Relaxed structures: amorphous Si6Se50Te44

A learned potential made each cell by melting and quenching, and DFT then relaxed it at 0 K.

A cell of the glass, with its volume free (50 Se, 6 Si and 44 Te atoms), relaxed in r2SCAN+rVV10:
100
Lattice="14.8862 0 0 0 14.8862 0 0 0 14.8862" pbc="T T T"
Se 10.322 8.697 0.338
Se 4.477 0.434 0.44
Te 1.679 9.185 0.75
Se 8.349 0.303 0.86
Se 6.118 5.096 1.008
Te 7.817 8.382 1.063
Te 2.309 4.472 1.168
Se 7.454 10.959 1.175
Te 13.117 13.48 1.155
Se 4.714 8.458 1.56
Se 12.867 10.95 1.649
Se 13.424 1.9 1.943
Te 1.01 13.215 2.019
Te 11.382 3.896 2.435
Se 9.277 5.539 2.39
Se 14.453 6.533 2.44
Te 9.49 11.823 2.441
Te 4.033 12.544 2.713
Se 12.526 7.765 2.958
Se 1.241 8.047 3.065
Te 0.691 2.503 3.211
Te 10.125 1.663 3.676
Se 3.269 5.09 3.707
Te 7.605 2.712 3.959
Se 4.057 2.925 4.083
Te 5.35 6.944 4.053
Te 0.961 14.821 4.265
Se 3.57 10.708 4.411
Te 5.129 14.539 4.404
Te 9.255 6.797 4.638
Te 6.11 10.106 4.66
Se 11.915 13.439 4.658
Se 9.463 10.646 4.783
Se 11.829 6.73 5.014
Te 13.484 11.49 5.23
Se 8.59 14.264 5.702
Si 10.108 12.623 5.815
Se 13.099 3.852 6.146
Te 8.143 4.211 6.247
Te 0.299 5.348 6.469
Te 2.872 7.556 6.522
Te 5.347 6.171 6.759
Te 4.149 14.2 6.906
Se 2.248 1.095 7.235
Te 3.622 3.307 7.16
Te 10.71 8.33 7.271
Te 6.138 9.658 7.364
Se 13.39 1.957 7.488
Si 12.993 12.013 7.625
Se 7.271 2.061 7.7
Te 9.592 1.011 7.825
Se 10.722 12.166 7.982
Te 6.799 12.283 7.993
Se 14.218 7.061 8.131
Te 10.645 5.644 8.486
Se 14.058 13.857 8.499
Se 2.743 8.479 8.874
Se 13.934 10.389 8.906
Te 8.863 9.248 9.262
Te 7.929 6.529 9.49
Se 3.638 4.179 9.625
Se 12.761 2.553 9.655
Se 10.397 2.975 9.679
Si 1.075 7.136 9.651
Se 2.404 12.235 9.707
Si 0.102 12.227 9.772
Te 7.209 3.59 10.253
Se 1.476 4.967 10.282
Te 4.758 0.052 10.534
Se 5.52 7.414 10.493
Te 5.983 11.221 10.779
Se 10.731 9.679 11.049
Se 13.096 5.905 11.415
Se 0.331 8.444 11.452
Se 8.08 12.519 11.555
Te 6.939 1.133 11.73
Se 2.816 1.179 11.796
Si 1.986 11.667 11.89
Se 10.72 6.014 12.015
Se 14.698 12.32 12.04
Se 2.45 9.41 12.197
Se 11.063 14.097 12.152
Se 7.584 4.716 12.622
Te 6.619 7.806 12.752
Te 9.145 10.54 12.868
Se 5.482 10.097 13.234
Se 14.106 6.046 13.494
Te 11.46 1.267 13.567
Se 3.202 12.602 13.601
Te 0.888 3.191 13.684
Si 2.865 14.878 13.727
Te 11.318 12.197 13.944
Te 5.906 3.343 14.026
Se 9.129 2.036 14.285
Te 6.532 13.982 14.369
Te 10.607 6.191 14.499
Se 13.541 4.027 14.731
Se 1.018 0.777 14.835
Te 14.002 9.486 14.775
Te 4.268 6.554 14.881

A cell of the glass, with its volume free (50 Se, 6 Si and 44 Te atoms), relaxed in r2SCAN+rVV10:
100
Lattice="14.9271 0 0 0 14.9271 0 0 0 14.9271" pbc="T T T"
Se 12.446 7.601 0.011
Se 5.005 3.976 0.15
Se 1.385 13.649 0.124
Se 5.096 11.661 0.534
Te 14.861 10.635 0.745
Te 9.187 9.816 0.82
Se 9.979 0.986 0.894
Te 12.341 2.684 1.007
Se 14.28 4.664 0.987
Se 4.938 0.373 1.4
Se 6.237 7.079 1.513
Te 2.565 7.908 1.666
Se 12.613 13.494 1.779
Se 2.062 2.217 1.883
Si 4.387 2.57 1.871
Te 13.108 8.918 2.115
Te 8.427 5.917 2.287
Te 2.124 10.515 2.418
Si 10.773 14.648 2.578
Se 11.339 4.423 2.81
Te 5.74 10.795 2.876
Te 0.815 4.199 2.962
Te 9.79 8.23 3.045
Se 9.204 13.075 3.226
Se 5.317 3.286 3.736
Te 2.839 14.012 3.833
Te 3.912 7.057 3.917
Te 9.756 2.907 4.079
Se 5.506 12.995 4.129
Se 0.14 14.806 4.107
Se 11.458 1.012 4.353
Te 10.947 11.579 4.365
Se 14.398 9.541 5.032
Te 2.826 2.754 5.243
Te 14.885 2.065 5.276
Se 1.748 6.665 5.343
Se 13.091 5.931 5.464
Se 14.248 11.82 5.523
Se 7.318 7.674 5.632
Te 3.127 12.191 5.897
Se 6.479 9.894 6.027
Te 12.29 8.246 6.151
Se 7.948 0.031 6.306
Te 5.445 0.693 6.327
Te 5.37 6.309 6.622
Se 10.163 11.181 6.8
Se 9.747 6.152 7.184
Se 0.867 12.259 7.243
Se 8.922 1.864 7.314
Se 6.62 4.111 7.268
Te 1.702 8.269 7.321
Se 2.592 4.215 7.365
Se 11.764 14.578 7.438
Te 13.669 4.808 7.744
Te 4.147 13.962 8.009
Te 5.006 9.973 8.098
Si 11.282 12.528 8.277
Te 11.011 4.329 8.43
Se 0.159 0.728 8.853
Se 3.36 2.677 8.982
Te 8.67 7.447 9.186
Si 13.226 14.367 9.18
Se 13.351 12.067 9.268
Te 3.05 7.022 9.458
Te 5.67 3.759 9.583
Te 13.593 8.663 9.684
Se 9.023 1.359 9.762
Te 8.017 14.041 9.911
Se 6.087 11.319 9.981
Se 10.055 12.424 10.181
Se 1.047 5.613 10.347
Se 5.062 0.465 10.642
Se 13.546 3.771 10.663
Se 8.072 5.499 10.662
Te 2.425 9.973 10.656
Si 14.207 1.636 10.799
Te 1.94 12.824 10.809
Se 12.481 0.213 11.19
Te 12.121 7.044 11.272
Se 0.265 9.216 11.688
Te 4.39 13.354 11.914
Te 10.205 4.307 12.091
Te 5.472 6.503 12.225
Se 10.192 8.529 12.151
Te 6.531 9.659 12.152
Se 0.91 1.539 12.457
Te 2.055 4.882 12.615
Se 8.261 11.434 13.023
Se 5.165 2.562 13.15
Se 12.517 3.25 13.421
Se 3.163 7.011 13.359
Se 7.374 1.72 13.455
Se 12.387 11.111 13.59
Te 7.349 7.616 14.136
Si 11.119 9.248 14.132
Te 8.529 3.888 14.18
Te 3.296 0.306 14.323
Te 14.479 0.434 14.349
Te 6.965 13.096 14.531
Te 11.204 13.19 14.512

A cell of the glass, with its volume free (50 Se, 6 Si and 44 Te atoms), relaxed in r2SCAN+rVV10:
100
Lattice="14.9209 0 0 0 14.9209 0 0 0 14.9209" pbc="T T T"
Se 12.954 8.475 0.017
Te 9.499 12.056 0.145
Te 0.488 0.525 0.34
Se 11.425 0.524 0.596
Se 12.94 11.905 0.695
Te 12.404 4.488 0.995
Si 7.026 6.534 0.97
Te 5.606 10.376 0.968
Se 3.295 11.635 1.161
Te 3.642 14.155 1.271
Se 8.152 8.416 1.361
Si 13.434 9.923 1.733
Se 4.858 6.594 1.754
Se 4.152 2.919 1.858
Se 7.682 4.591 2.022
Se 11.238 6.623 2.118
Se 6.793 14.276 2.306
Se 0.669 9.642 2.49
Si 12.184 0.874 2.748
Si 5.47 4.601 2.74
Se 9.057 13.599 2.721
Se 14.345 1.528 2.914
Se 0.076 7.55 3.51
Se 12.099 9.861 3.597
Se 10.665 2.325 3.671
Te 8.667 11.174 3.814
Se 11.876 13.768 3.845
Se 6.636 1.097 3.857
Te 4.865 9.122 4.019
Se 2.606 14.271 4.191
Te 10.297 6.09 4.346
Te 7.81 8.145 4.344
Te 2.129 3.907 4.4
Te 14.161 3.911 4.416
Se 14.109 13.268 4.391
Se 5.113 4.399 4.923
Si 13.482 8.573 4.897
Te 5.299 11.562 5.287
Te 2.587 12.087 5.531
Te 3.575 7.346 5.85
Se 11.459 2.171 5.902
Se 12.038 7.163 6.047
Te 6.101 14.866 6.09
Te 3.483 0.891 6.179
Se 9.063 11.524 6.288
Se 14.435 9.73 6.635
Te 14.563 5.683 6.704
Se 2.028 4.571 6.894
Te 11.689 11.162 6.917
Te 14.012 14.017 6.864
Te 10.141 0.363 7.092
Te 8.14 8.493 7.118
Se 0.523 1.284 7.162
Te 7.632 5.736 7.269
Te 2.179 9.172 7.282
Se 8.225 1.714 8.112
Se 9.967 5.12 8.213
Se 3.866 2.285 8.685
Te 13.18 3.255 8.791
Te 4.564 13.259 8.839
Se 0.724 11.857 9.27
Te 10.998 10.554 9.521
Te 1.503 0.774 9.589
Se 6.591 4.745 9.737
Te 4.183 5.648 9.681
Se 6.392 11.643 9.709
Te 9.386 3.247 9.814
Se 11.05 8.038 9.825
Te 0.413 4.691 9.892
Se 8.292 12.95 9.943
Te 14.087 14.133 10.099
Te 4.37 8.376 10.351
Te 5.246 0.854 10.458
Se 1.715 8.03 10.455
Se 7.284 8.369 10.498
Se 12.731 1.567 10.553
Te 2.732 11.816 10.687
Se 12.868 7.675 11.434
Se 5.808 3.286 11.724
Se 12.427 5.408 11.838
Se 0.993 3.146 11.866
Se 13.759 10.981 12.047
Te 7.773 14.561 12.002
Te 1.495 14.366 12.724
Se 7.852 3.015 12.944
Te 1.094 7.98 12.943
Te 7.267 8.672 12.932
Se 10.41 10.584 12.985
Te 4.511 9.062 13.349
Te 1.064 10.767 13.28
Te 4.138 14.726 13.494
Se 7.121 6.173 13.603
Se 0.766 4.494 13.802
Te 10.779 4.999 13.765
Si 12.487 10.459 13.866
Te 6.983 12.417 14.028
Te 13.183 1.753 14.134
Se 2.936 5.37 14.12
Se 7.499 1.276 14.382
Se 4.251 3.468 14.483

A cell of the glass, with its volume free (50 Se, 6 Si and 44 Te atoms), relaxed in r2SCAN+rVV10:
100
Lattice="14.8754 0 0 0 14.8754 0 0 0 14.8754" pbc="T T T"
Se 9.961 4.917 0.205
Se 13.738 13.078 0.328
Se 5.959 4.198 0.532
Se 2.983 6.052 0.463
Te 14.273 4.638 0.637
Si 5.258 6.388 0.725
Se 3.284 9.535 0.687
Se 10.6 14.078 0.975
Te 9.1 7.069 1.081
Se 12.872 6.642 1.519
Se 14.294 8.533 1.56
Te 5.071 12.969 1.556
Se 13.812 1.627 1.716
Te 5.668 0.781 1.926
Se 8.598 10.517 2.009
Se 5.889 7.522 2.524
Te 2.26 13.754 2.588
Te 14.232 14.124 2.712
Te 10.892 11.317 2.766
Te 9.172 0.403 2.87
Se 1.598 11.424 3.14
Se 2.276 3.777 3.178
Te 6.538 11.431 3.338
Se 0.325 8.516 3.681
Si 13.833 2.607 3.808
Se 0.145 4.618 3.767
Se 11.357 8.973 3.838
Se 11.737 3.186 4.524
Te 3.844 7.098 4.479
Te 6.368 0.636 4.648
Te 7.294 5.578 4.709
Te 10.974 0.737 4.853
Te 2.718 1.991 5.003
Se 5.273 2.875 5.066
Se 14.799 1.196 5.247
Te 13.253 9.584 5.472
Se 13.306 12.017 5.474
Se 7.726 7.931 5.573
Te 5.263 9.117 5.708
Te 2.518 10.891 5.744
Te 4.049 13.103 5.92
Se 1.695 7.178 6.206
Se 8.543 4.1 6.361
Te 13.313 6.082 6.466
Te 9.916 12.256 6.525
Te 10.709 6.731 7.132
Te 7.519 11.216 7.363
Te 2.825 4.152 7.57
Te 2.365 0.038 7.723
Se 11.015 9.192 7.781
Se 6.773 14.768 7.785
Te 5.257 5.562 8.267
Te 8.968 0.905 8.371
Se 7.174 3.96 8.405
Te 13.831 1.073 8.544
Te 2.434 7.252 8.629
Se 10.395 13.618 8.621
Se 3.679 2.018 8.725
Se 14.543 9.348 8.795
Se 14.132 5.305 8.871
Te 8.445 8.987 8.89
Te 2.057 10.251 9.141
Se 0.96 12.748 9.187
Te 12.441 3.474 9.324
Te 13.462 11.654 9.407
Se 4.646 12.095 9.563
Te 10.28 5.868 10.041
Se 5.997 8.904 10.168
Te 5.309 14.469 10.223
Te 12.881 14.723 10.82
Se 11.683 7.904 10.884
Si 6.031 10.979 11.026
Se 7.901 12.295 10.964
Te 9.693 10.465 11.145
Se 1.425 1.889 11.182
Se 8.416 0.805 11.612
Te 0.676 5.321 11.747
Se 5.165 2.521 11.934
Se 3.106 8.148 11.908
Se 13.178 10.739 11.882
Te 10.297 2.46 12.007
Se 4.246 4.697 12.128
Si 3.241 1.449 12.599
Se 3.772 14.156 12.635
Te 8.886 4.74 12.653
Te 0.651 8.052 12.757
Se 11.463 11.989 12.811
Te 14.655 0.899 12.86
Se 13.556 4.41 13.018
Se 5.299 11.078 13.178
Te 12.118 7.385 13.4
Si 4.398 9.029 13.621
Se 6.155 7.586 13.84
Te 1.06 13.169 13.843
Se 7.541 0.47 13.85
Se 1.468 10.483 14.333
Si 3.918 4.225 14.355
Se 10.409 8.866 14.511
Te 8.558 13.178 14.615
Se 2.681 2.315 14.666

A cell of the glass, with its volume free (50 Se, 6 Si and 44 Te atoms), relaxed in r2SCAN+rVV10:
100
Lattice="14.8939 0 0 0 14.8939 0 0 0 14.8939" pbc="T T T"
Se 13.192 4.724 0.157
Te 13.965 11.989 0.386
Se 7.624 14.098 0.452
Te 9.34 6.022 0.682
Se 0.472 14.033 0.747
Se 0.689 10.107 0.943
Se 6.932 10.479 1.083
Se 1.26 2.466 1.359
Te 6.885 7.022 1.413
Si 14.881 4.355 1.614
Se 1.568 6.032 1.561
Se 5.007 1.14 1.741
Se 8.494 2.535 1.785
Si 7.22 0.647 2.164
Se 3.797 12.516 2.265
Te 14.162 0.485 2.646
Se 5.708 4.988 2.579
Se 4.076 8.741 2.583
Si 5.177 10.718 2.58
Te 11.661 3.641 2.98
Se 10.055 11.054 2.956
Si 7.952 10.269 3.118
Te 14.779 9.246 3.186
Se 11.926 7.847 3.419
Te 10.03 6.034 3.679
Te 7.51 3.737 3.817
Se 14.075 4.352 3.799
Se 13.18 13.475 3.872
Se 7.971 8.086 3.993
Te 10.31 14.633 4.03
Te 2.118 5.556 4.067
Se 3.351 3.358 4.222
Se 7.652 14.808 4.266
Se 6.396 11.197 4.495
Si 10.95 9.606 4.578
Se 1.375 10.621 4.716
Te 1.701 1.212 4.934
Se 4.002 14.848 5.038
Te 3.249 8.947 5.142
Te 11.196 2.016 5.322
Se 12.474 10.819 5.707
Se 9.308 8.867 5.966
Te 0.391 13.607 6.259
Se 14.145 7.72 6.396
Te 10.593 12.563 6.625
Te 6.832 6.14 6.929
Se 5.926 2.008 7.152
Te 0.205 3.203 7.344
Se 2.469 12.364 7.271
Te 3.451 3.031 7.441
Te 12.352 6.199 7.422
Te 4.392 14.134 7.409
Se 8.697 4.478 7.453
Se 8.772 14.613 7.642
Te 2.989 6.325 7.73
Se 2.467 8.86 7.982
Te 11.206 0.451 8.332
Se 5.21 10.678 8.293
Te 14.805 9.223 8.376
Te 14.691 0.566 8.499
Se 11.41 9.382 8.502
Se 7.507 11.078 8.462
Te 7.443 2.851 8.984
Se 10.628 11.509 9.1
Te 14.136 5.06 9.224
Se 6.665 7.175 9.186
Se 11.019 2.798 9.273
Se 14.241 12.548 9.702
Te 7.494 13.341 9.733
Se 3.293 2.134 9.87
Te 4.419 6.04 10.1
Se 10.133 7.974 10.061
Te 1.821 11.572 10.394
Te 4.638 10.06 10.75
Te 1.999 4.072 10.86
Se 14.194 1.986 11.031
Te 8.661 9.648 11.393
Te 12.717 7.19 11.838
Se 13.539 13.268 11.811
Se 1.797 8.179 11.893
Te 10.662 14.337 11.866
Te 11.635 2.775 11.961
Se 8.321 0.425 12.075
Te 6.242 11.852 12.056
Se 0.029 0.237 12.392
Te 5.731 3.171 12.487
Se 12.46 9.682 12.591
Se 1.161 10.403 12.572
Te 6.341 6.124 12.728
Se 4.958 0.53 12.805
Se 8.862 5.812 12.783
Te 8.833 2.793 13.077
Te 0.196 6.652 13.199
Te 1.621 2.935 13.616
Te 10.233 9.72 13.737
Te 3.914 4.339 14.232
Se 11.346 14.326 14.301
Te 12.247 1.947 14.735
Se 4.025 12.782 14.829
Si 5.429 14.626 14.869
